Relaxed structures from a DFT study of interstitial Na at the antiphase boundary on (110) in SiC (F-43m)

They can include metastable forms and reference structures, such as a clean host or a free molecule. Learned potentials proposed many of the starting structures, and made any amorphous part.

A guest at one site (C176NaSi176, charge +1), relaxed in r2SCAN:
353
Lattice="6.1609 -8.7129 0 6.1609 8.7129 0 0 0 34.0665" pbc="T T T"
Si 4.622 -6.328 0.646
Si 7.704 -6.328 0.641
Si 1.543 -1.973 0.641
Si 4.624 -1.973 0.645
Si 10.783 -1.973 0.645
C 3.083 -0.885 0.649
Si 4.624 2.385 0.646
C 6.164 7.828 0.649
C 6.164 -5.241 0.66
Si 7.703 -1.972 0.651
C 6.163 -0.883 0.664
C 9.244 -0.884 0.664
Si 7.704 2.383 0.65
C 3.082 3.473 0.661
C 6.164 3.472 0.661
C 9.243 3.472 0.661
Si 6.162 -8.502 2.171
Si 3.083 -4.15 2.195
Si 6.164 -4.148 2.195
Si 9.243 -4.147 2.195
C 4.625 -3.065 2.183
C 7.703 -3.06 2.191
Si 3.084 0.21 2.172
Si 6.164 0.207 2.2
Si 9.243 0.207 2.2
C 1.543 1.296 2.181
C 4.622 1.295 2.185
C 7.704 1.294 2.191
C 10.784 1.295 2.185
Si 6.163 4.563 2.195
C 4.622 5.648 2.183
C 7.703 5.651 2.182
Si 4.617 -6.321 3.704
Si 7.703 -6.309 3.696
Si 1.542 -1.982 3.706
Si 4.635 -1.984 3.707
Si 7.703 -1.973 3.721
Si 10.772 -1.984 3.707
C 3.092 -0.9 3.716
Si 4.629 2.392 3.704
Si 7.704 2.38 3.718
C 6.154 7.813 3.716
C 6.16 -5.237 3.757
C 6.164 -0.885 3.762
C 9.242 -0.886 3.762
C 3.086 3.476 3.757
C 6.163 3.468 3.751
C 9.244 3.468 3.751
Si 6.071 -8.51 5.202
C 4.622 -3.065 5.231
C 7.703 -3.059 5.244
Si 3.175 0.203 5.202
C 1.542 1.331 5.209
C 4.652 1.308 5.23
C 7.703 1.297 5.243
C 10.755 1.307 5.23
C 4.623 5.647 5.232
C 7.703 5.61 5.207
Si 3.093 -4.166 5.304
Si 6.159 -4.135 5.303
Si 9.247 -4.135 5.303
Si 6.179 0.207 5.314
Si 9.227 0.206 5.314
Si 6.152 4.546 5.304
Si 4.625 -6.341 6.776
Si 7.703 -6.205 6.805
Si 1.542 -2.15 6.769
Si 4.679 -2.026 6.78
Si 7.703 -1.984 6.777
Si 10.727 -2.026 6.78
Si 4.62 2.372 6.776
Si 7.703 2.369 6.776
C 6.141 -5.206 6.91
C 3.15 -0.991 6.903
C 6.173 -0.886 6.904
C 9.233 -0.886 6.904
Na 1.542 0.185 6.883
C 3.103 3.507 6.91
C 6.161 3.462 6.906
C 9.245 3.462 6.905
C 6.096 7.722 6.903
C 6.168 -4.555 8.421
C 3.094 -0.198 8.443
C 6.165 -0.203 8.395
C 9.24 -0.203 8.395
C 6.152 4.14 8.403
C 9.254 4.14 8.403
C 3.077 4.158 8.421
C 6.151 8.515 8.443
Si 4.629 -3.472 8.547
Si 7.703 -3.452 8.544
Si 4.63 0.892 8.534
Si 7.703 0.892 8.529
Si 10.776 0.892 8.534
Si 4.616 5.241 8.547
Si 7.703 5.202 8.565
Si 1.542 1.027 8.774
Si 6.141 -5.625 10.026
Si 3.083 -1.305 10.01
Si 6.161 -1.296 9.989
Si 9.244 -1.296 9.989
Si 6.16 3.05 9.993
Si 9.245 3.05 9.993
Si 3.103 3.088 10.026
Si 6.162 7.408 10.009
C 4.62 -2.38 10.063
C 7.703 -2.376 10.064
C 4.617 1.973 10.062
C 7.703 1.971 10.055
C 10.788 1.972 10.062
C 4.624 6.333 10.063
C 7.703 6.326 10.056
C 1.542 2.05 10.214
C 6.16 -0.201 11.537
C 9.245 -0.201 11.537
C 6.162 4.154 11.538
C 9.243 4.154 11.538
C 6.155 -4.539 11.56
Si 4.615 -3.462 11.59
Si 7.702 -3.459 11.589
C 3.078 -0.202 11.555
Si 4.621 0.884 11.586
Si 7.703 0.884 11.578
Si 10.784 0.884 11.586
C 3.09 4.174 11.56
Si 7.703 5.238 11.583
Si 4.629 5.251 11.59
C 6.167 8.511 11.555
Si 1.542 0.882 11.658
Si 6.159 -5.644 13.114
C 4.619 -2.377 13.115
C 7.702 -2.376 13.113
Si 3.08 -1.295 13.112
Si 6.161 -1.291 13.1
Si 9.244 -1.291 13.1
C 4.621 1.976 13.11
C 7.702 1.974 13.106
C 10.784 1.976 13.11
Si 3.085 3.068 13.114
Si 6.163 3.062 13.098
Si 9.242 3.062 13.098
C 4.625 6.336 13.115
C 7.702 6.329 13.11
Si 6.164 7.418 13.111
C 1.541 1.984 13.152
C 6.161 -4.554 14.644
C 3.08 -0.201 14.645
C 6.161 -0.2 14.636
C 9.243 -0.2 14.636
Si 7.702 0.888 14.647
C 3.082 4.159 14.644
C 6.162 4.154 14.635
C 9.243 4.154 14.635
Si 7.702 5.241 14.65
C 6.163 8.512 14.645
Si 4.62 -3.468 14.653
Si 7.702 -3.465 14.652
Si 1.541 0.889 14.675
Si 4.621 0.888 14.651
Si 10.783 0.888 14.651
Si 4.623 5.245 14.653
Si 6.162 -5.647 16.191
C 4.621 -2.38 16.182
C 7.702 -2.378 16.181
Si 3.081 -1.293 16.189
Si 6.161 -1.291 16.184
Si 9.243 -1.291 16.185
C 1.541 1.979 16.195
C 4.621 1.977 16.18
C 7.702 1.976 16.178
C 10.783 1.977 16.18
Si 3.082 3.066 16.191
Si 6.162 3.064 16.184
Si 9.242 3.064 16.184
C 4.622 6.333 16.182
C 7.702 6.331 16.18
Si 6.162 7.42 16.189
C 6.162 -4.556 17.725
Si 4.621 -3.469 17.721
Si 7.702 -3.468 17.72
C 3.081 -0.202 17.725
C 6.161 -0.201 17.722
C 9.243 -0.201 17.722
Si 1.541 0.888 17.728
Si 4.621 0.887 17.72
Si 7.702 0.887 17.718
Si 10.783 0.887 17.72
C 3.081 4.157 17.725
C 6.162 4.155 17.721
C 9.242 4.155 17.721
Si 4.622 5.244 17.721
Si 7.702 5.243 17.719
C 6.162 8.512 17.725
C 4.621 -2.38 19.248
C 7.702 -2.379 19.248
C 4.621 1.976 19.248
C 7.702 1.976 19.246
C 10.783 1.976 19.248
C 4.622 6.333 19.248
C 7.702 6.332 19.247
Si 6.162 -5.65 19.269
Si 3.081 -1.294 19.269
Si 6.161 -1.293 19.267
Si 9.242 -1.293 19.267
C 1.541 1.977 19.253
Si 3.081 3.063 19.27
Si 6.162 3.062 19.266
Si 9.242 3.063 19.267
Si 6.162 7.419 19.269
C 6.162 -4.556 20.815
Si 4.621 -3.471 20.781
Si 7.702 -3.47 20.781
C 3.081 -0.2 20.815
C 6.162 -0.2 20.814
C 9.242 -0.2 20.814
Si 1.541 0.886 20.783
Si 4.621 0.886 20.78
Si 7.702 0.886 20.779
Si 10.783 0.886 20.78
C 3.081 4.157 20.816
C 6.162 4.156 20.814
C 9.242 4.156 20.814
Si 4.622 5.242 20.781
Si 7.702 5.242 20.78
C 6.162 8.513 20.815
C 4.622 -2.378 22.29
C 7.702 -2.378 22.29
C 1.541 1.979 22.291
C 4.621 1.978 22.289
C 7.702 1.978 22.289
C 10.783 1.978 22.289
C 4.622 6.335 22.29
C 7.702 6.334 22.289
Si 6.162 -5.654 22.366
Si 3.081 -1.298 22.365
Si 6.162 -1.298 22.365
Si 9.242 -1.298 22.365
Si 3.081 3.059 22.366
Si 6.162 3.059 22.364
Si 9.242 3.059 22.364
Si 6.162 7.415 22.365
Si 4.622 -3.461 23.811
Si 7.702 -3.461 23.811
Si 1.541 0.895 23.812
Si 4.622 0.895 23.811
Si 7.702 0.895 23.811
Si 10.783 0.895 23.811
Si 4.622 5.251 23.811
Si 7.702 5.251 23.811
C 6.162 -4.554 23.942
C 3.082 -0.198 23.941
C 6.162 -0.198 23.941
C 9.243 -0.198 23.941
C 3.082 4.159 23.942
C 6.162 4.158 23.941
C 9.243 4.159 23.941
C 6.162 8.515 23.941
C 6.162 -5.242 25.425
C 3.082 -0.886 25.425
C 6.162 -0.886 25.425
C 9.243 -0.886 25.425
C 3.082 3.471 25.425
C 6.162 3.47 25.425
C 9.243 3.47 25.425
C 6.162 7.827 25.425
Si 4.622 -6.335 25.554
Si 7.703 -6.335 25.554
Si 1.542 -1.979 25.553
Si 4.622 -1.979 25.554
Si 7.703 -1.979 25.554
Si 10.783 -1.979 25.554
Si 4.622 2.377 25.554
Si 7.703 2.377 25.554
Si 6.163 -8.499 27
Si 3.082 -4.143 27
Si 6.163 -4.142 27
Si 9.243 -4.142 27
Si 3.082 0.214 26.999
Si 6.163 0.214 27
Si 9.243 0.214 27
Si 6.163 4.57 27
C 4.622 -3.062 27.077
C 7.703 -3.062 27.077
C 1.542 1.294 27.076
C 4.622 1.294 27.077
C 7.703 1.294 27.077
C 10.783 1.294 27.077
C 4.622 5.651 27.077
C 7.703 5.65 27.076
Si 4.623 -6.326 28.584
Si 7.703 -6.326 28.584
C 6.163 -5.24 28.552
Si 1.542 -1.97 28.584
Si 4.623 -1.97 28.584
Si 7.703 -1.97 28.585
Si 10.784 -1.97 28.584
C 3.082 -0.884 28.55
C 6.163 -0.884 28.552
C 9.243 -0.884 28.552
Si 4.623 2.387 28.584
Si 7.703 2.386 28.585
C 3.082 3.473 28.552
C 6.163 3.472 28.552
C 9.243 3.472 28.552
C 6.163 7.829 28.55
Si 6.163 -8.503 30.095
Si 3.083 -4.147 30.097
Si 6.163 -4.147 30.097
Si 9.243 -4.147 30.097
C 4.623 -3.06 30.118
C 7.703 -3.06 30.119
Si 3.083 0.21 30.095
Si 6.163 0.21 30.098
Si 9.244 0.209 30.098
C 1.542 1.296 30.117
C 4.623 1.296 30.118
C 7.703 1.296 30.119
C 10.784 1.296 30.118
Si 6.163 4.566 30.097
C 4.623 5.652 30.118
C 7.703 5.652 30.117
Si 4.623 -6.328 31.645
Si 7.703 -6.327 31.643
C 6.163 -5.239 31.643
Si 1.542 -1.972 31.643
Si 4.623 -1.972 31.644
Si 7.703 -1.971 31.647
Si 10.784 -1.972 31.644
C 3.083 -0.884 31.639
C 6.163 -0.883 31.645
C 9.244 -0.883 31.645
Si 4.623 2.385 31.644
Si 7.703 2.384 31.646
C 3.083 3.474 31.643
C 6.163 3.473 31.643
C 9.244 3.473 31.643
C 6.163 7.829 31.639
Si 6.163 -8.505 33.172
Si 3.083 -4.15 33.178
Si 6.164 -4.148 33.179
Si 9.243 -4.148 33.179
C 4.623 -3.062 33.184
C 7.703 -3.06 33.187
Si 3.083 0.208 33.171
Si 6.163 0.208 33.181
Si 9.244 0.207 33.181
C 1.543 1.295 33.181
C 4.623 1.296 33.184
C 7.704 1.295 33.187
C 10.784 1.296 33.184
Si 6.163 4.563 33.178
C 4.623 5.651 33.184
C 7.703 5.651 33.182

A guest at one site (C176NaSi176, charge +1), relaxed in r2SCAN:
353
Lattice="6.1609 -8.7129 0 6.1609 8.7129 0 0 0 34.0665" pbc="T T T"
Si 4.608 -6.345 0.641
Si 7.701 -6.338 0.645
C 6.15 -5.257 0.626
Si 4.613 -1.965 0.636
Si 10.789 -1.965 0.636
Si 7.701 -1.948 0.606
Si 4.633 2.368 0.641
C 3.092 3.456 0.626
Si 1.54 -1.978 0.651
C 3.079 -0.886 0.655
C 6.156 -0.878 0.652
C 9.247 -0.878 0.652
Si 7.701 2.379 0.652
C 6.163 3.47 0.666
C 9.24 3.47 0.666
C 6.163 7.827 0.655
Si 6.063 -4.152 2.105
Si 9.34 -4.152 2.105
C 7.701 -3.009 2.124
Si 6.149 -8.526 2.2
Si 3.063 -4.156 2.21
C 4.587 -3.046 2.184
Si 3.092 0.187 2.2
Si 6.159 0.212 2.193
Si 9.243 0.212 2.193
C 1.54 1.257 2.173
C 4.624 1.287 2.186
C 7.701 1.293 2.195
C 10.778 1.287 2.186
Si 6.179 4.556 2.21
C 4.654 5.667 2.184
C 7.701 5.654 2.198
Si 7.701 -6.479 3.735
Si 4.576 -6.367 3.737
Si 1.54 -1.976 3.736
Si 4.617 -1.973 3.736
Si 10.785 -1.973 3.736
Si 7.701 -1.837 3.744
Si 4.665 2.346 3.737
Si 7.701 2.377 3.737
C 6.085 -5.309 3.773
Na 7.701 -4.158 3.755
C 3.082 -0.887 3.771
C 6.139 -0.853 3.773
C 9.263 -0.853 3.773
C 3.157 3.404 3.773
C 6.172 3.468 3.772
C 9.23 3.468 3.772
C 6.16 7.826 3.771
Si 6.149 -8.524 5.345
Si 3.064 -4.151 5.333
C 4.591 -3.048 5.267
C 7.701 -2.992 5.347
Si 3.092 0.189 5.345
C 1.54 1.253 5.284
C 4.624 1.283 5.269
C 7.701 1.292 5.259
C 10.778 1.283 5.269
Si 6.178 4.562 5.333
C 4.651 5.665 5.267
C 7.701 5.653 5.255
Si 6.07 -4.142 5.441
Si 9.332 -4.142 5.441
Si 6.159 0.217 5.353
Si 9.243 0.217 5.353
Si 4.606 -6.353 6.801
Si 7.701 -6.343 6.797
Si 1.54 -1.988 6.793
Si 4.616 -1.977 6.808
Si 10.786 -1.977 6.808
Si 4.635 2.36 6.801
Si 7.701 2.371 6.792
Si 7.701 -1.947 6.855
C 3.08 -0.893 6.928
C 6.156 -0.878 6.935
C 9.246 -0.878 6.935
C 6.163 3.468 6.915
C 9.239 3.468 6.915
C 6.161 7.82 6.928
C 6.149 -5.256 6.957
C 3.093 3.457 6.957
C 6.16 -4.561 8.429
C 3.079 -0.198 8.409
C 6.159 -0.194 8.42
C 9.243 -0.194 8.42
C 3.081 4.152 8.429
C 6.161 4.154 8.404
C 9.242 4.154 8.404
C 6.162 8.515 8.409
Si 1.54 0.893 8.548
Si 7.701 0.898 8.549
Si 7.701 5.246 8.54
Si 4.62 -3.467 8.551
Si 7.701 -3.466 8.566
Si 4.621 0.892 8.553
Si 10.781 0.892 8.553
Si 4.621 5.246 8.551
Si 6.161 -5.659 10.007
Si 3.079 -1.3 9.995
Si 6.161 -1.299 10.001
Si 9.241 -1.299 10.001
Si 3.08 3.054 10.007
Si 6.161 3.057 9.994
Si 9.242 3.057 9.994
Si 6.162 7.413 9.995
C 4.62 -2.381 10.063
C 7.701 -2.381 10.077
C 1.54 1.973 10.066
C 4.62 1.976 10.066
C 7.701 1.978 10.064
C 10.782 1.976 10.066
C 4.621 6.332 10.063
C 7.701 6.33 10.058
C 6.161 -4.559 11.545
C 3.081 -0.204 11.539
C 6.161 -0.202 11.542
C 9.241 -0.202 11.542
C 3.08 4.154 11.545
C 6.161 4.154 11.537
C 9.242 4.154 11.537
C 6.161 8.509 11.539
Si 4.62 -3.473 11.582
Si 7.701 -3.474 11.59
Si 1.54 0.881 11.582
Si 4.621 0.882 11.583
Si 7.701 0.884 11.581
Si 10.782 0.882 11.583
Si 4.621 5.24 11.582
Si 7.701 5.239 11.578
Si 6.161 -5.654 13.099
C 4.621 -2.384 13.107
C 7.701 -2.383 13.112
Si 3.081 -1.298 13.095
Si 6.161 -1.297 13.097
Si 9.241 -1.297 13.097
C 1.54 1.972 13.107
C 4.621 1.972 13.107
C 7.701 1.973 13.106
C 10.782 1.972 13.107
Si 3.081 3.059 13.099
Si 6.161 3.059 13.094
Si 9.242 3.059 13.094
C 4.62 6.329 13.107
C 7.701 6.328 13.105
Si 6.161 7.415 13.095
C 6.161 -4.562 14.634
Si 4.621 -3.473 14.643
Si 7.701 -3.473 14.646
C 3.081 -0.206 14.631
C 6.161 -0.205 14.633
C 9.241 -0.205 14.633
Si 1.54 0.883 14.643
Si 4.621 0.883 14.643
Si 7.701 0.884 14.643
Si 10.782 0.883 14.643
C 3.08 4.151 14.634
C 6.161 4.151 14.631
C 9.242 4.151 14.631
Si 4.621 5.24 14.643
Si 7.701 5.24 14.641
C 6.161 8.507 14.631
Si 6.161 -5.653 16.178
C 4.621 -2.384 16.174
C 7.701 -2.384 16.176
Si 3.081 -1.297 16.176
Si 6.161 -1.296 16.178
Si 9.241 -1.296 16.178
C 1.54 1.972 16.174
C 4.621 1.972 16.174
C 7.701 1.973 16.173
C 10.782 1.972 16.174
Si 3.08 3.06 16.178
Si 6.161 3.06 16.176
Si 9.242 3.06 16.176
C 4.621 6.329 16.174
C 7.701 6.328 16.173
Si 6.161 7.416 16.176
C 6.161 -4.562 17.716
Si 4.621 -3.473 17.71
Si 7.701 -3.473 17.711
C 3.081 -0.206 17.715
C 6.161 -0.205 17.716
C 9.241 -0.205 17.716
Si 1.54 0.883 17.71
Si 4.621 0.883 17.711
Si 7.701 0.883 17.71
Si 10.782 0.883 17.711
C 3.08 4.151 17.716
C 6.161 4.151 17.715
C 9.242 4.151 17.715
Si 4.621 5.239 17.71
Si 7.701 5.239 17.71
C 6.161 8.507 17.715
C 4.621 -2.385 19.24
C 7.701 -2.384 19.241
C 1.54 1.972 19.24
C 4.621 1.972 19.24
C 7.701 1.972 19.24
C 10.782 1.972 19.24
C 4.621 6.328 19.24
C 7.701 6.328 19.24
Si 6.161 -5.654 19.258
Si 3.081 -1.298 19.258
Si 6.161 -1.298 19.258
Si 9.241 -1.298 19.258
Si 3.08 3.059 19.258
Si 6.161 3.059 19.258
Si 9.241 3.059 19.258
Si 6.161 7.415 19.258
C 6.161 -4.56 20.807
Si 4.621 -3.475 20.771
Si 7.701 -3.475 20.771
C 3.081 -0.204 20.807
C 6.161 -0.204 20.807
C 9.241 -0.204 20.807
Si 1.54 0.882 20.771
Si 4.621 0.882 20.771
Si 7.701 0.882 20.771
Si 10.782 0.882 20.771
C 3.08 4.152 20.807
C 6.161 4.153 20.807
C 9.241 4.153 20.807
Si 4.621 5.238 20.771
Si 7.701 5.238 20.771
C 6.161 8.509 20.807
C 4.621 -2.382 22.282
C 7.701 -2.382 22.281
C 1.54 1.974 22.282
C 4.621 1.975 22.282
C 7.701 1.975 22.282
C 10.782 1.975 22.282
C 4.621 6.331 22.282
C 7.701 6.331 22.282
Si 6.161 -5.658 22.355
Si 3.081 -1.301 22.355
Si 6.161 -1.301 22.355
Si 9.241 -1.301 22.355
Si 3.08 3.055 22.355
Si 6.161 3.055 22.355
Si 9.241 3.055 22.355
Si 6.161 7.411 22.355
Si 4.621 -3.465 23.802
Si 7.701 -3.465 23.801
Si 1.54 0.891 23.802
Si 4.621 0.891 23.802
Si 7.701 0.892 23.802
Si 10.782 0.891 23.802
Si 4.621 5.248 23.802
Si 7.701 5.248 23.802
C 6.161 -4.557 23.933
C 3.081 -0.201 23.934
C 6.161 -0.201 23.933
C 9.241 -0.201 23.933
C 3.08 4.155 23.933
C 6.161 4.156 23.934
C 9.241 4.155 23.934
C 6.161 8.512 23.934
C 6.161 -5.245 25.416
C 3.08 -0.889 25.418
C 6.161 -0.889 25.417
C 9.241 -0.888 25.417
C 3.081 3.467 25.416
C 6.161 3.468 25.418
C 9.241 3.468 25.418
C 6.161 7.824 25.418
Si 4.621 -6.339 25.544
Si 7.701 -6.339 25.544
Si 1.54 -1.982 25.545
Si 4.621 -1.982 25.545
Si 7.701 -1.982 25.543
Si 10.781 -1.982 25.545
Si 4.621 2.374 25.544
Si 7.701 2.374 25.545
Si 6.161 -8.502 26.991
Si 3.08 -4.145 26.992
Si 6.161 -4.145 26.989
Si 9.241 -4.145 26.989
Si 3.081 0.211 26.991
Si 6.161 0.212 26.99
Si 9.241 0.212 26.991
Si 6.161 4.568 26.992
C 4.621 -3.065 27.07
C 7.701 -3.065 27.067
C 1.54 1.291 27.069
C 4.621 1.291 27.069
C 7.701 1.292 27.071
C 10.782 1.291 27.069
C 4.621 5.648 27.07
C 7.701 5.648 27.071
C 6.161 -5.243 28.541
C 3.08 -0.886 28.546
C 6.161 -0.886 28.544
C 9.241 -0.886 28.544
C 3.081 3.47 28.541
C 6.161 3.47 28.547
C 9.241 3.47 28.547
C 6.161 7.827 28.546
Si 4.621 -6.329 28.575
Si 7.701 -6.329 28.575
Si 1.54 -1.972 28.578
Si 4.621 -1.972 28.576
Si 7.701 -1.971 28.571
Si 10.782 -1.972 28.576
Si 4.621 2.384 28.575
Si 7.701 2.385 28.577
Si 6.161 -8.506 30.09
Si 3.08 -4.149 30.092
Si 6.161 -4.149 30.082
Si 9.241 -4.149 30.082
C 4.621 -3.062 30.112
C 7.701 -3.063 30.104
Si 3.08 0.207 30.09
Si 6.161 0.208 30.088
Si 9.241 0.208 30.088
C 1.54 1.293 30.111
C 4.621 1.294 30.111
C 7.701 1.295 30.114
C 10.782 1.294 30.111
Si 6.161 4.564 30.092
C 4.621 5.651 30.112
C 7.701 5.65 30.115
Si 4.62 -6.33 31.636
Si 7.701 -6.33 31.634
C 6.161 -5.242 31.627
Si 1.54 -1.975 31.642
Si 4.62 -1.973 31.637
Si 7.701 -1.973 31.626
Si 10.782 -1.973 31.637
C 3.08 -0.885 31.639
C 6.161 -0.885 31.635
C 9.241 -0.885 31.635
Si 4.621 2.383 31.636
Si 7.701 2.383 31.641
C 3.08 3.47 31.627
C 6.161 3.472 31.641
C 9.242 3.472 31.641
C 6.162 7.828 31.639
Si 6.162 -8.507 33.173
Si 3.079 -4.153 33.179
Si 6.159 -4.149 33.152
Si 9.243 -4.149 33.152
C 4.62 -3.063 33.18
C 7.701 -3.063 33.165
Si 3.08 0.206 33.173
Si 6.16 0.208 33.168
Si 9.243 0.208 33.168
C 1.54 1.296 33.18
C 4.621 1.292 33.176
C 7.701 1.295 33.183
C 10.781 1.292 33.176
Si 6.162 4.56 33.179
C 4.621 5.649 33.18
C 7.701 5.649 33.187
